Relaxed structures: Pmmn CuTe(001) on C2/m TaTe2(20-1)

11 cells of CuTe(001) on 4 of TaTe2(20-1), with [2-10] along [010]; the film is strained by +4.2% and −2.6% in the plane and −0.8% along its normal. The learned potential PET-MAD placed the film on the substrate, for up to three pairs of terminations. DFT then relaxed up to 6 Å on each side of the interface, with the rest of the substrate held and the rest of the film rigid, and the same atoms of each slab alone.

The interface (44 Cu, 24 Ta and 92 Te atoms), relaxed in r2SCAN+rVV10:
160
Lattice="-7.3418 0 0 0 -19.3522 0 0 0 38.4" pbc="T T F"
Te -3.678 -10.794 6.91
Te -0.007 -10.794 6.91
Te -5.513 -1.117 6.91
Te -1.843 -1.117 6.91
Te -5.514 -13.873 6.951
Te -1.843 -13.873 6.951
Te -3.679 -4.197 6.951
Te -0.008 -4.197 6.951
Te -3.681 -17.204 7.41
Te -0.01 -17.204 7.41
Te -5.516 -7.528 7.41
Te -1.845 -7.528 7.41
Ta -5.511 -10.112 8.823
Ta -1.84 -10.112 8.823
Ta -3.675 -0.436 8.823
Ta -0.004 -0.436 8.823
Ta -5.515 -15.655 8.939
Ta -1.844 -15.655 8.939
Ta -3.68 -12.891 8.877
Ta -0.009 -12.891 8.877
Ta -3.679 -5.979 8.939
Ta -0.008 -5.979 8.939
Ta -5.516 -3.215 8.877
Ta -1.845 -3.215 8.877
Te -5.517 -18.235 10.318
Te -1.846 -18.235 10.318
Te -3.682 -8.559 10.318
Te -0.011 -8.559 10.318
Te -5.512 -11.918 10.794
Te -1.841 -11.918 10.794
Te -3.677 -2.242 10.794
Te -0.006 -2.242 10.794
Te -3.678 -14.971 10.851
Te -0.007 -14.971 10.851
Te -5.513 -5.295 10.851
Te -1.842 -5.295 10.851
Te -0.028 -10.82 13.566
Te -1.852 -1.154 13.574
Te -3.688 -17.386 13.671
Te -0.037 -17.377 13.668
Te -5.548 -7.684 13.678
Te -1.857 -7.687 13.69
Te -3.697 -10.682 13.861
Te -5.528 -1.023 13.879
Te -5.526 -14.052 14.136
Te -1.855 -14.086 14.146
Te -3.697 -4.369 14.127
Te -0.023 -4.412 14.167
Ta -5.534 -16.578 15.577
Ta -1.865 -16.622 15.577
Ta -0.024 -12.544 15.642
Ta -1.531 -9.758 15.627
Ta -5.877 -9.739 15.62
Ta -0.023 -6.957 15.601
Ta -3.714 -6.874 15.595
Ta -1.876 -2.872 15.65
Ta -3.352 -0.073 15.636
Ta -0.358 -0.067 15.623
Ta -3.684 -12.586 15.675
Ta -5.511 -2.923 15.697
Te -3.697 -15.127 17.125
Te -0.025 -15.094 17.11
Te -1.862 -5.424 17.127
Te -5.544 -5.455 17.17
Te -5.537 -18.488 17.393
Te -3.699 -8.814 17.376
Te -5.54 -11.804 17.566
Te -1.844 -11.834 17.59
Te -3.672 -2.133 17.613
Te -0.041 -2.144 17.566
Te -1.84 -18.306 17.703
Te -0.048 -8.665 17.716
Te -6.564 -16.865 20.928
Te -1.89 -15.102 20.915
Te -4.538 -13.363 20.94
Te -0.545 -6.279 20.948
Te -3.898 -18.642 20.992
Te -7.227 -11.564 20.982
Te -2.548 -9.809 20.971
Te -5.209 -8.058 20.97
Te -3.226 -4.558 20.951
Te -5.868 -2.796 21.006
Te -1.247 -1.03 20.99
Cu -0.215 -18.615 22.578
Cu -2.912 -16.83 22.566
Cu -5.552 -15.117 22.562
Cu -0.882 -13.357 22.563
Cu -3.55 -11.594 22.572
Cu -6.215 -9.815 22.595
Cu -1.561 -8.03 22.581
Cu -4.21 -6.31 22.6
Cu -6.895 -4.547 22.608
Cu -2.208 -2.821 22.599
Cu -4.91 -1.018 22.631
Cu -5.245 -17.72 23.138
Cu -0.551 -15.985 23.101
Cu -3.224 -14.219 23.121
Cu -5.873 -12.479 23.121
Cu -1.231 -10.687 23.141
Cu -6.56 -7.174 23.128
Cu -1.888 -5.419 23.146
Cu -3.878 -8.944 23.152
Cu -4.54 -3.682 23.157
Cu -7.252 -1.886 23.16
Cu -2.545 -0.163 23.162
Te -1.558 -17.719 24.745
Te -6.901 -14.224 24.738
Te -2.21 -12.473 24.747
Te -4.223 -15.973 24.755
Te -4.893 -10.712 24.755
Te -0.211 -8.933 24.755
Te -2.878 -7.185 24.773
Te -5.562 -5.429 24.771
Te -0.882 -3.668 24.779
Te -3.56 -1.914 24.777
Te -6.237 -0.125 24.776
Te -3.906 -18.605 27.954
Te -6.576 -16.845 27.954
Te -1.904 -15.086 27.954
Te -4.573 -13.327 27.954
Te -7.243 -11.568 27.954
Te -2.571 -9.808 27.954
Te -5.241 -8.049 27.954
Te -0.569 -6.29 27.954
Te -3.239 -4.53 27.954
Te -5.908 -2.771 27.954
Te -1.236 -1.012 27.954
Cu -0.235 -18.604 29.579
Cu -2.905 -16.845 29.579
Cu -5.574 -15.085 29.579
Cu -0.902 -13.326 29.579
Cu -3.572 -11.567 29.579
Cu -6.242 -9.807 29.579
Cu -1.57 -8.048 29.579
Cu -4.239 -6.289 29.579
Cu -6.909 -4.529 29.579
Cu -2.237 -2.77 29.579
Cu -4.907 -1.011 29.579
Cu -5.241 -17.733 30.12
Cu -0.569 -15.974 30.12
Cu -3.239 -14.214 30.12
Cu -5.909 -12.455 30.12
Cu -1.237 -10.696 30.12
Cu -3.906 -8.937 30.12
Cu -6.576 -7.177 30.12
Cu -1.904 -5.418 30.12
Cu -4.574 -3.659 30.12
Cu -7.244 -1.899 30.12
Cu -2.572 -0.14 30.12
Te -1.572 -17.731 31.756
Te -4.242 -15.972 31.756
Te -6.911 -14.213 31.756
Te -2.239 -12.453 31.756
Te -4.909 -10.694 31.756
Te -0.237 -8.935 31.756
Te -2.907 -7.176 31.756
Te -5.577 -5.416 31.756
Te -0.904 -3.657 31.756
Te -3.574 -1.898 31.756
Te -6.244 -0.138 31.756

The strained slab of Pmmn CuTe(001) alone (44 Cu and 44 Te atoms), relaxed in r2SCAN+rVV10:
88
Lattice="-7.3418 0 0 0 -19.3522 0 0 0 24" pbc="T T F"
Te -3.944 -18.598 6.636
Te -6.614 -16.838 6.636
Te -1.942 -15.079 6.636
Te -4.611 -13.32 6.636
Te -7.281 -11.56 6.636
Te -2.609 -9.801 6.636
Te -5.279 -8.042 6.636
Te -0.607 -6.282 6.636
Te -3.276 -4.523 6.636
Te -5.946 -2.764 6.636
Te -1.274 -1.005 6.636
Cu -0.273 -18.597 8.26
Cu -2.943 -16.838 8.26
Cu -5.613 -15.079 8.26
Cu -0.941 -13.319 8.26
Cu -3.61 -11.56 8.26
Cu -6.28 -9.801 8.26
Cu -1.608 -8.042 8.26
Cu -4.278 -6.282 8.26
Cu -6.947 -4.523 8.26
Cu -2.275 -2.764 8.26
Cu -4.945 -1.004 8.26
Cu -5.279 -17.717 8.81
Cu -0.607 -15.958 8.81
Cu -3.277 -14.198 8.81
Cu -5.947 -12.439 8.81
Cu -1.274 -10.68 8.81
Cu -3.944 -8.921 8.81
Cu -6.614 -7.161 8.81
Cu -1.942 -5.402 8.81
Cu -4.612 -3.643 8.81
Cu -7.282 -1.884 8.81
Cu -2.609 -0.124 8.81
Te -1.607 -17.718 10.426
Te -4.277 -15.958 10.426
Te -6.947 -14.199 10.426
Te -2.275 -12.44 10.426
Te -4.944 -10.68 10.426
Te -0.272 -8.921 10.426
Te -2.942 -7.162 10.426
Te -5.612 -5.402 10.426
Te -0.94 -3.643 10.426
Te -3.61 -1.884 10.426
Te -6.279 -0.125 10.426
Te -3.939 -18.594 13.517
Te -6.609 -16.835 13.517
Te -1.937 -15.076 13.517
Te -4.606 -13.316 13.517
Te -7.276 -11.557 13.517
Te -2.604 -9.798 13.517
Te -5.274 -8.039 13.517
Te -0.602 -6.279 13.517
Te -3.272 -4.52 13.517
Te -5.941 -2.761 13.517
Te -1.269 -1.001 13.517
Cu -0.268 -18.593 15.142
Cu -2.938 -16.834 15.142
Cu -5.607 -15.075 15.142
Cu -0.935 -13.316 15.142
Cu -3.605 -11.556 15.142
Cu -6.275 -9.797 15.142
Cu -1.603 -8.038 15.142
Cu -4.273 -6.278 15.142
Cu -6.942 -4.519 15.142
Cu -2.27 -2.76 15.142
Cu -4.94 -1 15.142
Cu -5.274 -17.723 15.683
Cu -0.602 -15.963 15.683
Cu -3.272 -14.204 15.683
Cu -5.942 -12.445 15.683
Cu -1.27 -10.685 15.683
Cu -3.94 -8.926 15.683
Cu -6.609 -7.167 15.683
Cu -1.937 -5.408 15.683
Cu -4.607 -3.648 15.683
Cu -7.277 -1.889 15.683
Cu -2.605 -0.13 15.683
Te -1.605 -17.721 17.319
Te -4.275 -15.961 17.319
Te -6.944 -14.202 17.319
Te -2.272 -12.443 17.319
Te -4.942 -10.684 17.319
Te -0.27 -8.924 17.319
Te -2.94 -7.165 17.319
Te -5.61 -5.406 17.319
Te -0.938 -3.647 17.319
Te -3.607 -1.887 17.319
Te -6.277 -0.128 17.319
